Relaxed structures from a DFT study of the I2 stacking fault on (0001) in a random wurtzite Ga0.75Al0.25N alloy

They can include metastable forms and reference structures, such as a clean host or a free molecule. Learned potentials proposed many of the starting structures, and made any amorphous part.

The alloy (18 Al, 54 Ga and 72 N atoms), relaxed in r2SCAN:
144
Lattice="9.4907 -5.4794 0 0 10.9589 0 0 1.8265 15.4349" pbc="T T T"
Al 6.325 -1.819 0.302
Ga 9.478 -1.816 0.315
Ga 1.583 0.921 0.331
Ga 4.76 0.902 0.326
Al 7.899 0.913 0.314
Al 6.319 3.65 0.316
Ga 9.475 3.647 0.316
Ga 3.181 3.652 0.328
Ga 1.572 6.389 0.319
Ga 4.761 6.381 0.314
Ga 7.897 6.402 0.306
Ga 3.182 9.136 0.322
N 6.284 -1.804 2.207
N 7.903 0.916 2.209
N 6.282 3.673 2.218
N 1.621 0.945 2.279
N 4.703 0.887 2.286
N 3.202 3.627 2.287
N 0.002 3.66 2.256
N 4.746 6.338 2.268
N 1.585 6.383 2.261
N 7.912 6.406 2.25
N 0.003 9.137 2.262
N 3.206 9.146 2.274
Al 4.752 -0.911 2.877
Ga 7.894 -0.913 2.88
Ga 0.006 1.833 2.903
Al 3.174 1.83 2.892
Ga 6.316 1.829 2.868
Ga 9.486 1.819 2.895
Ga 1.595 4.554 2.916
Al 4.743 4.552 2.885
Ga 7.891 4.569 2.88
Ga 3.171 7.3 2.895
Ga 6.316 7.317 2.878
Ga 1.596 10.056 2.891
N 9.487 -3.601 4.848
N 4.757 -0.918 4.776
N 7.948 -0.94 4.831
N 6.341 1.821 4.816
N 3.163 1.876 4.792
N 4.703 4.541 4.786
N 7.906 4.572 4.828
N 0.038 7.277 4.844
N 3.122 7.277 4.846
N 6.32 7.305 4.823
N 1.583 10.06 4.834
N 1.576 4.562 4.884
Ga 4.737 0.917 5.442
Al 3.155 3.658 5.437
Ga 6.336 -1.824 5.472
Ga 1.585 0.939 5.462
Ga 7.92 0.899 5.466
Al 0.006 3.661 5.471
Ga 6.312 3.654 5.452
Al 1.58 6.374 5.46
Ga 4.737 6.377 5.456
Ga 7.913 6.405 5.479
Ga 0.003 9.123 5.462
Ga 3.171 9.127 5.451
N 3.159 3.66 7.337
N 6.368 -1.849 7.43
N 9.447 -1.849 7.376
N 1.537 0.945 7.411
N 4.739 0.911 7.394
N 7.907 0.855 7.413
N 6.329 3.65 7.394
N 9.487 3.647 7.407
N 1.582 6.388 7.358
N 4.794 6.414 7.407
N 7.912 6.433 7.438
N 3.171 9.139 7.395
Al 9.479 -3.635 8.021
Ga 4.764 -0.921 8.037
Al 7.917 -0.932 8.024
Ga 3.152 1.839 8.028
Ga 6.335 1.817 8.037
Ga 9.486 1.81 8.041
Ga 1.563 4.555 8.017
Ga 4.739 4.568 8.022
Ga 7.907 4.577 8.042
Ga 3.17 7.301 8.021
Al 6.34 7.31 8.023
Ga 1.582 10.059 8.028
N 7.951 -0.888 9.929
N 0.036 1.854 9.929
N 6.336 7.302 9.919
N 4.755 -0.91 9.982
N 6.365 1.847 9.991
N 9.452 1.8 10.002
N 3.126 1.861 9.982
N 7.912 4.521 9.996
N 1.536 4.55 9.989
N 4.735 4.559 9.969
N 3.16 7.303 9.97
N 1.586 10.05 9.976
Ga 7.917 -2.728 10.586
Ga 3.169 0.016 10.616
Ga 6.35 0.001 10.615
Al 9.485 0.001 10.593
Ga 4.749 2.73 10.618
Al 7.915 2.733 10.609
Al 1.57 2.751 10.589
Ga 3.147 5.47 10.61
Ga 6.325 5.476 10.605
Ga 9.488 5.496 10.598
Ga 1.567 8.215 10.604
Ga 4.757 8.209 10.619
N 7.861 -2.711 12.547
N 9.485 0.007 12.492
N 1.58 2.746 12.484
N 7.902 2.739 12.502
N 9.482 5.495 12.55
N 3.21 0.021 12.57
N 6.292 -0.031 12.575
N 4.753 2.683 12.574
N 3.208 5.498 12.563
N 6.282 5.494 12.557
N 1.589 8.228 12.551
N 4.791 8.189 12.583
Al 6.318 -1.822 13.19
Ga 9.486 -1.823 13.157
Ga 1.592 0.923 13.178
Al 4.76 0.9 13.194
Ga 7.896 0.91 13.183
Ga 3.17 3.646 13.174
Ga 6.325 3.652 13.195
Ga 9.481 3.654 13.182
Ga 1.587 6.387 13.174
Al 4.75 6.394 13.192
Ga 7.885 6.405 13.186
Ga 3.186 9.132 13.184
N 6.326 -1.775 15.09
N 1.58 0.913 15.126
N 4.787 0.896 15.088
N 7.869 0.942 15.144
N 3.173 3.646 15.118
N 9.447 3.626 15.13
N 0 3.657 15.104
N 1.586 6.384 15.118
N 4.786 6.368 15.087
N 7.863 6.379 15.138
N 3.165 9.126 15.129
N 6.364 3.676 15.159

The alloy (18 Al, 54 Ga and 72 N atoms), relaxed in r2SCAN:
144
Lattice="9.4907 -5.4794 0 0 10.9589 0 1.5818 -0.9132 15.4355" pbc="T T T"
Ga 7.897 -4.556 0.307
Ga 3.183 -1.824 0.321
Al 6.324 -1.818 0.302
Ga 9.477 -1.815 0.316
Ga 1.585 0.92 0.331
Ga 4.761 0.9 0.325
Al 7.898 0.91 0.314
Al 6.32 3.649 0.316
Ga 9.476 3.645 0.316
Ga 3.182 3.652 0.327
Ga 1.571 6.388 0.319
Ga 4.761 6.382 0.314
N 6.284 -1.803 2.206
N 7.902 0.915 2.209
N 6.282 3.673 2.219
N 7.911 -4.553 2.251
N 3.207 -1.812 2.272
N 9.492 -1.818 2.257
N 1.622 0.945 2.278
N 4.703 0.886 2.286
N 3.203 3.628 2.286
N 9.494 3.657 2.262
N 4.746 6.339 2.267
N 1.585 6.383 2.261
Ga 6.316 -3.64 2.879
Ga 9.497 -3.646 2.901
Ga 1.596 -0.903 2.89
Al 4.752 -0.911 2.877
Ga 7.893 -0.913 2.881
Al 3.174 1.831 2.891
Ga 6.316 1.829 2.868
Ga 9.486 1.818 2.895
Ga 1.595 4.554 2.916
Al 4.743 4.552 2.885
Ga 7.892 4.569 2.88
Ga 3.171 7.3 2.894
N 9.488 -3.6 4.847
N 1.583 -0.898 4.833
N 4.755 -0.918 4.775
N 7.946 -0.94 4.832
N 6.341 1.82 4.816
N 9.53 1.798 4.844
N 3.161 1.876 4.791
N 4.703 4.541 4.787
N 7.907 4.573 4.829
N 3.123 7.277 4.845
N 6.319 7.307 4.823
N 1.577 4.561 4.884
Ga 4.734 0.917 5.438
Al 3.156 3.656 5.44
Ga 7.913 -4.551 5.477
Ga 6.333 -1.823 5.475
Al 9.496 -1.818 5.469
Ga 1.584 0.939 5.463
Ga 7.92 0.899 5.466
Ga 9.495 3.645 5.463
Ga 6.313 3.655 5.45
Al 1.582 6.373 5.457
Ga 4.737 6.377 5.456
Ga 3.169 9.128 5.451
N 3.163 3.656 7.343
N 7.91 -4.518 7.434
N 3.168 -1.819 7.394
N 6.362 -1.845 7.436
N 9.446 -1.848 7.373
N 1.534 0.946 7.413
N 4.733 0.912 7.387
N 7.908 0.856 7.414
N 9.49 3.647 7.41
N 6.331 3.651 7.393
N 1.586 6.384 7.352
N 4.794 6.415 7.407
Al 6.338 -3.647 8.026
Al 9.478 -3.632 8.021
Ga 1.583 -0.897 8.039
Ga 4.756 -0.916 8.041
Al 7.916 -0.933 8.025
Ga 3.15 1.835 8.039
Ga 6.331 1.815 8.026
Ga 9.492 1.807 8.035
Ga 1.563 4.552 8.014
Ga 4.743 4.57 8.024
Ga 7.909 4.583 8.033
Ga 3.169 7.301 8.018
N 6.331 -3.651 9.925
N 9.531 -3.622 9.928
N 7.949 -0.897 9.929
N 1.621 -0.888 9.994
N 4.71 -0.883 9.992
N 3.123 1.814 10.004
N 6.324 1.82 9.973
N 9.497 1.776 9.99
N 1.54 4.537 9.983
N 4.74 4.562 9.972
N 7.921 4.565 9.977
N 3.162 7.303 9.968
Ga 9.502 -5.455 10.607
Ga 4.751 -2.733 10.606
Ga 7.92 -2.737 10.594
Al 3.164 0.014 10.607
Ga 6.342 -0.015 10.608
Al 9.49 -0.016 10.594
Al 1.576 2.742 10.593
Ga 4.737 2.731 10.616
Ga 7.914 2.73 10.615
Ga 3.142 5.47 10.6
Ga 6.331 5.482 10.619
Ga 1.578 8.224 10.609
N 3.166 0.009 12.498
N 9.479 -0.005 12.49
N 1.575 2.749 12.492
N 3.167 5.486 12.547
N 9.444 -5.444 12.564
N 7.867 -2.769 12.559
N 4.79 -2.722 12.562
N 6.34 -0.058 12.566
N 4.794 2.761 12.568
N 7.867 2.753 12.565
N 6.369 5.455 12.584
N 1.572 8.23 12.559
Al 7.896 -4.557 13.19
Ga 3.175 -1.818 13.178
Al 6.339 -1.84 13.188
Ga 9.474 -1.831 13.176
Ga 1.58 0.92 13.165
Ga 4.759 0.908 13.176
Ga 7.908 0.911 13.195
Ga 3.169 3.647 13.174
Al 6.335 3.658 13.193
Ga 9.468 3.667 13.192
Ga 1.568 6.388 13.181
Ga 4.762 6.391 13.184
N 7.906 -4.512 15.09
N 6.368 -1.844 15.084
N 9.449 -1.799 15.139
N 1.584 0.918 15.109
N 4.758 0.905 15.119
N 11.027 0.883 15.13
N 3.168 3.643 15.118
N 6.369 3.63 15.089
N 9.446 3.639 15.143
N 4.745 6.386 15.129
N 3.164 9.13 15.126
N 7.947 0.934 15.159

The alloy (18 Al, 54 Ga and 72 N atoms), relaxed in r2SCAN:
144
Lattice="9.4907 -5.4794 0 0 10.9589 0 -1.5818 -0.9132 15.4354" pbc="T T T"
Ga 7.897 -4.556 0.306
Ga 3.181 -1.824 0.32
Al 6.324 -1.819 0.302
Ga 1.583 0.921 0.331
Ga 4.76 0.902 0.326
Al 7.899 0.91 0.314
Al 6.319 3.648 0.315
Ga -0.013 3.664 0.315
Ga 3.18 3.652 0.328
Ga 1.571 6.388 0.32
Ga 4.759 6.38 0.313
Ga -0.015 9.125 0.316
N 6.285 -1.803 2.207
N 7.903 0.915 2.208
N 6.282 3.673 2.218
N 7.912 -4.553 2.25
N 3.206 -1.812 2.272
N 1.621 0.946 2.279
N 4.704 0.887 2.287
N 3.203 3.628 2.288
N 0.003 3.661 2.256
N 4.745 6.338 2.267
N 1.586 6.383 2.263
N 0.003 9.137 2.263
Ga 6.316 -3.641 2.876
Ga 1.596 -0.902 2.891
Al 4.751 -0.912 2.876
Ga 7.894 -0.913 2.881
Ga 0.006 1.834 2.903
Al 3.174 1.83 2.891
Ga 6.317 1.829 2.868
Ga 1.594 4.554 2.918
Al 4.744 4.553 2.885
Ga 7.89 4.569 2.879
Ga -0.005 7.298 2.895
Ga 3.172 7.301 2.895
N 6.318 -3.653 4.819
N 1.584 -0.897 4.835
N 4.754 -0.92 4.774
N 7.948 -0.941 4.832
N 6.343 1.82 4.817
N -0.004 1.88 4.848
N 3.162 1.874 4.791
N 4.707 4.542 4.788
N 7.905 4.573 4.827
N 0.038 7.277 4.844
N 3.125 7.279 4.846
N 1.577 4.561 4.885
Ga 4.737 0.914 5.436
Al 3.158 3.657 5.434
Ga 7.911 -4.552 5.476
Ga 3.169 -1.829 5.457
Ga 6.333 -1.825 5.47
Ga 1.582 0.941 5.465
Ga 7.921 0.897 5.469
Al 0.005 3.661 5.475
Ga 6.315 3.653 5.456
Al 1.583 6.375 5.454
Ga 4.739 6.378 5.459
Ga 0.002 9.126 5.459
N 3.169 3.656 7.333
N 1.588 6.39 7.347
N 7.906 -4.52 7.431
N 3.167 -1.815 7.405
N 6.362 -1.849 7.424
N 4.741 0.907 7.383
N 7.912 0.851 7.42
N 1.531 0.951 7.416
N -0.044 3.631 7.384
N 6.335 3.646 7.403
N 4.796 6.416 7.412
N -0.005 9.132 7.401
Al 6.339 -3.644 8.031
Ga 1.575 -0.894 8.038
Ga 4.764 -0.919 8.042
Al 7.909 -0.939 8.031
Al -0.021 1.844 8.031
Ga 3.156 1.833 8.018
Ga 6.334 1.809 8.038
Ga 1.572 4.556 7.999
Ga 4.744 4.568 8.024
Ga 7.91 4.586 8.042
Ga 0.004 7.294 8.024
Ga 3.169 7.301 8.024
N 6.362 -3.627 9.935
N 7.869 -0.944 9.942
N -0.047 1.815 9.947
N 1.543 -0.88 9.991
N 4.783 -0.894 9.994
N 3.16 1.822 9.966
N 6.332 1.776 9.993
N 1.579 4.561 9.954
N 4.752 4.56 9.969
N 7.943 4.591 9.996
N 0.003 7.305 9.972
N 3.166 7.306 9.973
Ga 4.76 -2.741 10.615
Al 7.906 -2.736 10.579
Al -0.005 0.024 10.596
Ga 3.169 -0.008 10.618
Al 6.341 -0.016 10.6
Ga 1.565 2.728 10.598
Ga 4.749 2.727 10.615
Ga 7.906 2.745 10.609
Ga -0.021 5.466 10.589
Ga 3.164 5.471 10.623
Ga 6.331 5.499 10.607
Ga 1.583 8.233 10.615
N 7.906 -2.729 12.48
N 0.002 0.015 12.489
N 6.325 -0.004 12.495
N 0.006 5.485 12.538
N 4.706 -2.771 12.575
N 3.174 -0.055 12.574
N 1.628 2.76 12.554
N 4.704 2.751 12.564
N 7.902 2.752 12.559
N 3.206 5.451 12.586
N 6.278 5.513 12.565
N 1.626 8.241 12.569
Ga 7.905 -4.557 13.159
Al 3.176 -1.838 13.195
Ga 6.315 -1.831 13.178
Ga 1.593 0.911 13.175
Ga 4.748 0.909 13.195
Ga 7.902 0.91 13.183
Ga 0.007 3.647 13.169
Al 3.169 3.654 13.191
Ga 6.305 3.666 13.192
Ga 1.599 6.392 13.182
Al 4.732 6.399 13.196
Ga 0.011 9.147 13.177
N 7.909 -4.561 15.105
N 4.741 -4.514 15.094
N 3.204 -1.844 15.089
N 6.287 -1.799 15.14
N 1.592 0.907 15.119
N 7.865 0.884 15.131
N 0.004 3.643 15.114
N 3.203 3.627 15.087
N 6.282 3.638 15.143
N 1.58 6.385 15.128
N -0.002 9.133 15.126
N 4.784 0.934 15.159

The alloy (18 Al, 54 Ga and 72 N atoms), relaxed in r2SCAN:
144
Lattice="9.4907 -5.4794 0 0 10.9589 0 1.5818 0.9132 15.435" pbc="T T T"
Al 6.321 -1.818 0.307
Ga 9.476 -1.815 0.307
Ga 1.579 0.921 0.324
Ga 4.76 0.9 0.328
Al 7.897 0.908 0.318
Al 6.322 3.646 0.318
Ga 9.473 3.643 0.318
Ga 3.187 3.654 0.33
Ga 1.575 6.39 0.322
Ga 4.765 6.384 0.309
Ga 7.893 6.4 0.303
Ga 3.181 9.137 0.314
N 6.283 -1.804 2.209
N 7.903 0.915 2.21
N 6.284 3.673 2.218
N 7.91 6.406 2.248
N 9.494 -1.819 2.25
N 1.62 0.946 2.274
N 4.704 0.886 2.287
N 3.205 3.629 2.289
N 9.493 3.657 2.263
N 4.748 6.339 2.264
N 1.587 6.384 2.264
N 3.207 9.148 2.268
Ga 9.497 -3.645 2.898
Al 4.751 -0.912 2.878
Ga 7.895 -0.914 2.879
Al 3.174 1.83 2.888
Ga 6.316 1.828 2.868
Ga 9.487 1.819 2.894
Ga 1.595 4.554 2.915
Al 4.745 4.553 2.884
Ga 7.892 4.57 2.88
Ga 3.173 7.302 2.892
Ga 6.317 7.317 2.878
Ga 1.596 10.057 2.887
N 9.488 -3.599 4.843
N 4.756 -0.919 4.776
N 7.949 -0.94 4.829
N 6.342 1.821 4.815
N 9.529 1.798 4.843
N 3.162 1.875 4.789
N 4.705 4.542 4.786
N 7.906 4.575 4.828
N 3.124 7.278 4.843
N 6.32 7.307 4.822
N 1.583 10.062 4.831
N 1.577 4.561 4.883
Ga 4.737 0.917 5.437
Al 3.157 3.656 5.435
Ga 6.337 -1.822 5.472
Al 9.497 -1.819 5.47
Ga 1.583 0.94 5.46
Ga 7.921 0.898 5.466
Ga 9.494 3.645 5.46
Ga 6.314 3.654 5.451
Al 1.581 6.374 5.456
Ga 4.738 6.378 5.456
Ga 7.915 6.409 5.477
Ga 3.169 9.128 5.451
N 3.165 3.654 7.336
N 6.369 -1.844 7.43
N 9.447 -1.849 7.376
N 1.534 0.948 7.41
N 4.741 0.91 7.387
N 7.909 0.854 7.413
N 6.332 3.649 7.394
N 9.486 3.65 7.405
N 1.584 6.387 7.352
N 4.795 6.417 7.407
N 7.912 6.443 7.435
N 3.167 9.14 7.396
Al 9.479 -3.632 8.031
Ga 4.763 -0.92 8.035
Al 7.919 -0.931 8.032
Ga 3.156 1.831 8.027
Ga 6.336 1.815 8.037
Ga 9.488 1.812 8.034
Ga 1.566 4.552 8.007
Ga 4.742 4.568 8.021
Ga 7.907 4.587 8.035
Ga 3.167 7.3 8.021
Al 6.34 7.317 8.026
Ga 1.578 10.062 8.034
N 9.526 -3.622 9.942
N 7.956 -0.892 9.94
N 6.332 7.318 9.921
N 4.753 -0.917 9.976
N 3.134 1.799 9.979
N 6.364 1.804 9.988
N 9.452 1.805 9.985
N 1.541 4.537 9.964
N 4.738 4.555 9.963
N 7.909 4.582 9.978
N 3.153 7.298 9.969
N 1.576 10.09 9.983
Ga 6.356 -1.815 10.6
Al 9.479 -1.831 10.577
Al 1.566 0.924 10.578
Ga 4.749 0.914 10.613
Al 7.909 0.896 10.592
Ga 3.148 3.643 10.593
Ga 6.332 3.65 10.613
Ga 9.491 3.65 10.601
Ga 1.567 6.375 10.599
Ga 4.758 6.394 10.599
Ga 7.919 6.42 10.603
Ga 3.156 9.136 10.602
N 9.441 -1.851 12.487
N 1.572 0.907 12.48
N 7.863 0.897 12.499
N 3.163 3.645 12.537
N 9.486 3.651 12.546
N 1.576 6.374 12.547
N 3.168 9.121 12.549
N 6.372 -1.797 12.563
N 4.789 0.891 12.566
N 6.333 3.705 12.564
N 4.797 6.374 12.554
N 7.868 6.436 12.57
Ga 1.561 2.737 13.147
Al 7.904 -2.726 13.173
Ga 3.161 0.005 13.168
Al 6.338 -0.004 13.174
Ga 9.461 -0.014 13.169
Ga 4.757 2.74 13.18
Ga 7.901 2.731 13.187
Ga 3.182 5.476 13.174
Al 6.343 5.489 13.184
Ga 9.472 5.49 13.173
Ga 1.578 8.208 13.188
Ga 4.772 8.221 13.173
N 7.909 -2.682 15.078
N 3.155 -0.003 15.119
N 6.369 -0.016 15.074
N 9.441 0.025 15.137
N 1.574 2.742 15.097
N 4.757 2.734 15.124
N 11.029 2.707 15.137
N 3.174 5.472 15.12
N 6.375 5.455 15.082
N 9.445 5.463 15.129
N 4.748 8.213 15.122
N 7.945 2.757 15.156

The alloy (18 Al, 54 Ga and 72 N atoms), relaxed in r2SCAN:
144
Lattice="9.4907 -5.4794 0 0 10.9589 0 -1.5818 0.9132 15.4351" pbc="T T T"
Ga 7.898 -4.556 0.305
Ga 3.183 -1.826 0.32
Al 6.321 -1.815 0.307
Ga 1.585 0.917 0.323
Ga 4.757 0.903 0.323
Al 7.897 0.911 0.322
Ga -0.013 3.665 0.312
Ga 3.183 3.651 0.318
Al 6.323 3.651 0.327
Ga 1.573 6.383 0.315
Ga 4.765 6.382 0.315
Ga -0.014 9.119 0.311
N 7.911 -4.552 2.25
N 6.282 -1.802 2.209
N 7.903 0.917 2.213
N 6.283 3.675 2.225
N 3.206 -1.813 2.271
N 1.622 0.945 2.273
N 4.701 0.887 2.284
N 3.203 3.628 2.28
N 0.003 3.661 2.254
N 4.747 6.339 2.267
N 1.585 6.382 2.258
N 0.003 9.136 2.259
Ga 6.316 -3.641 2.878
Ga 1.596 -0.902 2.886
Al 4.75 -0.91 2.877
Ga 7.894 -0.913 2.88
Ga 0.007 1.834 2.898
Al 3.173 1.831 2.888
Ga 6.314 1.829 2.868
Ga 1.596 4.553 2.914
Al 4.742 4.553 2.884
Ga 7.893 4.57 2.881
Ga -0.003 7.298 2.894
Ga 3.171 7.3 2.892
N 1.583 -0.897 4.829
N 4.756 -0.918 4.775
N 7.949 -0.941 4.831
N 6.342 1.82 4.816
N -0.002 1.88 4.844
N 3.162 1.876 4.788
N 4.704 4.542 4.786
N 7.907 4.574 4.829
N 0.039 7.277 4.843
N 3.123 7.278 4.843
N 6.32 7.307 4.823
N 1.578 4.561 4.883
Ga 3.168 -1.83 5.45
Ga 4.736 0.918 5.437
Al 3.157 3.657 5.436
Ga 7.915 -4.55 5.477
Ga 6.335 -1.823 5.472
Ga 1.584 0.94 5.46
Ga 7.921 0.898 5.466
Al 0.006 3.66 5.47
Ga 6.312 3.654 5.451
Al 1.582 6.374 5.456
Ga 4.736 6.378 5.455
Ga 0.005 9.124 5.46
N 3.166 3.657 7.336
N 7.912 -4.518 7.436
N 3.166 -1.816 7.394
N 6.367 -1.846 7.431
N 1.536 0.947 7.409
N 4.738 0.912 7.386
N 7.909 0.853 7.414
N -0.042 3.63 7.377
N 6.329 3.648 7.396
N 1.585 6.388 7.351
N 4.792 6.418 7.406
N -0.002 9.127 7.405
Al 6.337 -3.645 8.026
Ga 1.58 -0.896 8.038
Ga 4.76 -0.918 8.033
Al 7.918 -0.935 8.031
Al -0.008 1.845 8.029
Ga 3.154 1.837 8.029
Ga 6.333 1.812 8.036
Ga 1.569 4.555 8.006
Ga 4.741 4.572 8.025
Ga 7.908 4.581 8.03
Ga 0 7.289 8.035
Ga 3.167 7.305 8.022
N 6.329 -3.65 9.922
N 7.951 -0.904 9.94
N 0.042 1.852 9.94
N 1.578 -0.867 9.988
N 4.751 -0.908 9.973
N 3.13 1.815 9.981
N 6.361 1.795 9.988
N 1.546 4.543 9.96
N 4.738 4.566 9.97
N 7.91 4.567 9.971
N -0.034 7.278 9.986
N 3.151 7.314 9.968
Ga 7.924 -4.553 10.581
Ga 3.16 -1.812 10.619
Ga 6.344 -1.822 10.593
Al 1.574 0.926 10.588
Ga 4.737 0.922 10.616
Al 7.911 0.886 10.582
Al -0.004 3.645 10.561
Ga 6.328 3.642 10.603
Ga 3.15 3.657 10.61
Ga 1.576 6.378 10.606
Ga 4.746 6.406 10.613
Ga 0.003 9.123 10.601
N 1.624 0.89 12.496
N 7.9 0.892 12.483
N -0.001 3.641 12.462
N 6.32 3.655 12.547
N 7.908 6.388 12.533
N 0.007 9.115 12.549
N 3.202 -1.797 12.577
N 6.285 -1.848 12.55
N 4.698 0.908 12.568
N 3.167 3.709 12.562
N 1.629 6.368 12.559
N 4.705 6.435 12.576
Ga 1.585 2.735 13.15
Ga 0.006 5.465 13.149
Al 4.736 -2.726 13.185
Ga 7.907 -2.735 13.158
Ga 0.015 -0.002 13.166
Al 3.159 0 13.175
Ga 6.308 -0.001 13.183
Ga 4.734 2.748 13.205
Ga 7.903 2.719 13.172
Al 3.177 5.49 13.188
Ga 6.308 5.49 13.182
Ga 1.605 8.213 13.18
N 4.745 -2.682 15.088
N 7.911 -2.735 15.105
N 3.199 -0.015 15.075
N 6.283 0.03 15.147
N 1.591 2.732 15.1
N 7.865 2.702 15.126
N 0.006 5.466 15.1
N 3.212 5.455 15.085
N 6.283 5.463 15.137
N 1.585 8.209 15.127
N 0.001 10.953 15.118
N 4.781 2.765 15.169

The alloy (18 Al, 54 Ga and 72 N atoms), relaxed in r2SCAN:
144
Lattice="9.4907 -5.4794 0 0 10.9589 0 0 -1.8265 15.4348" pbc="T T T"
Ga 7.897 -4.561 0.301
Ga 3.186 -1.825 0.323
Al 6.325 -1.816 0.31
Ga 9.477 -1.814 0.313
Ga 1.584 0.918 0.328
Ga 4.759 0.905 0.321
Al 7.897 0.913 0.317
Al 6.32 3.649 0.323
Ga 9.474 3.638 0.314
Ga 3.18 3.656 0.323
Ga 1.571 6.388 0.31
Ga 4.764 6.384 0.315
N 7.911 -4.555 2.247
N 6.284 -1.804 2.211
N 7.903 0.917 2.209
N 6.282 3.673 2.222
N 3.208 -1.813 2.274
N 1.622 0.944 2.277
N 4.703 0.887 2.283
N 3.202 3.629 2.284
N 0.004 3.66 2.254
N 4.747 6.339 2.267
N 1.585 6.383 2.255
N 0.002 9.134 2.261
Ga 6.318 -3.642 2.878
Ga 1.596 -0.904 2.887
Al 4.751 -0.911 2.877
Ga 7.896 -0.913 2.88
Ga 0.006 1.833 2.898
Al 3.173 1.831 2.888
Ga 6.316 1.828 2.868
Ga 9.487 1.818 2.894
Ga 1.595 4.554 2.915
Al 4.742 4.553 2.884
Ga 7.892 4.569 2.88
Ga 3.171 7.299 2.892
N 6.32 -3.652 4.822
N 9.488 -3.6 4.845
N 1.583 -0.898 4.831
N 4.756 -0.918 4.776
N 7.949 -0.94 4.83
N 6.342 1.821 4.815
N 3.162 1.876 4.789
N 4.704 4.542 4.785
N 7.906 4.574 4.828
N 0.039 7.277 4.843
N 3.123 7.277 4.843
N 1.577 4.562 4.883
Ga 4.737 0.918 5.438
Al 3.157 3.657 5.435
Ga 7.914 -4.551 5.477
Ga 3.169 -1.831 5.45
Ga 6.336 -1.822 5.472
Ga 1.584 0.939 5.46
Ga 7.92 0.898 5.466
Al 0.006 3.661 5.471
Ga 6.313 3.654 5.451
Al 1.582 6.373 5.457
Ga 4.737 6.378 5.455
Ga 0.004 9.125 5.46
N 3.166 3.656 7.335
N 7.911 -4.519 7.435
N 3.168 -1.818 7.395
N 6.367 -1.844 7.43
N 9.448 -1.849 7.377
N 1.534 0.946 7.41
N 4.741 0.912 7.386
N 7.908 0.854 7.414
N 6.329 3.649 7.394
N 9.486 3.649 7.405
N 1.585 6.386 7.352
N 4.794 6.417 7.406
Al 6.339 -3.643 8.024
Al 9.479 -3.634 8.028
Ga 1.58 -0.899 8.036
Ga 4.761 -0.916 8.035
Al 7.918 -0.933 8.032
Ga 3.155 1.834 8.026
Ga 6.335 1.817 8.038
Ga 1.569 4.552 8.009
Ga 4.741 4.571 8.025
Ga 7.905 4.583 8.035
Ga -0.001 7.29 8.031
Ga 3.169 7.301 8.021
N 6.332 -3.643 9.918
N 7.952 -0.898 9.942
N 0.033 1.853 9.939
N 1.579 -0.872 9.987
N 4.751 -0.905 9.977
N 3.13 1.807 9.975
N 6.364 1.807 9.989
N 9.457 1.802 9.979
N 1.546 4.536 9.967
N 4.737 4.564 9.969
N 7.905 4.57 9.979
N 3.155 7.304 9.968
Ga 7.919 -4.549 10.592
Ga 3.162 -1.821 10.611
Ga 6.346 -1.817 10.596
Al 9.482 -1.835 10.568
Al 1.567 0.925 10.573
Ga 4.744 0.927 10.613
Al 7.912 0.893 10.58
Ga 3.153 3.645 10.608
Ga 6.324 3.65 10.624
Ga 1.571 6.376 10.597
Ga 4.757 6.403 10.607
Ga 0.001 9.123 10.601
N 7.866 -4.585 12.549
N 9.48 -1.844 12.473
N 1.577 0.905 12.471
N 7.901 0.909 12.479
N 9.488 3.639 12.549
N 1.589 6.377 12.546
N 3.209 -1.852 12.564
N 6.288 -1.835 12.552
N 4.748 0.97 12.565
N 3.208 3.633 12.56
N 6.282 3.691 12.585
N 4.79 6.423 12.568
Ga 1.584 2.732 13.149
Ga 9.486 -5.478 13.159
Al 4.756 -2.744 13.182
Ga 7.894 -2.741 13.181
Ga 3.165 0.004 13.163
Ga 6.323 0.008 13.187
Ga 9.477 -0.016 13.158
Ga 7.885 2.734 13.174
Al 4.754 2.751 13.192
Ga 3.189 5.479 13.176
Al 6.32 5.491 13.184
Ga 1.593 8.212 13.184
N 6.327 -5.422 15.087
N 4.788 -2.755 15.081
N 7.866 -2.709 15.145
N 0.001 0.004 15.106
N 3.171 -0.003 15.111
N 9.443 -0.034 15.114
N 1.585 2.731 15.1
N 4.79 2.717 15.088
N 7.863 2.716 15.131
N 3.167 5.473 15.124
N 1.581 8.211 15.132
N 6.365 0.026 15.155
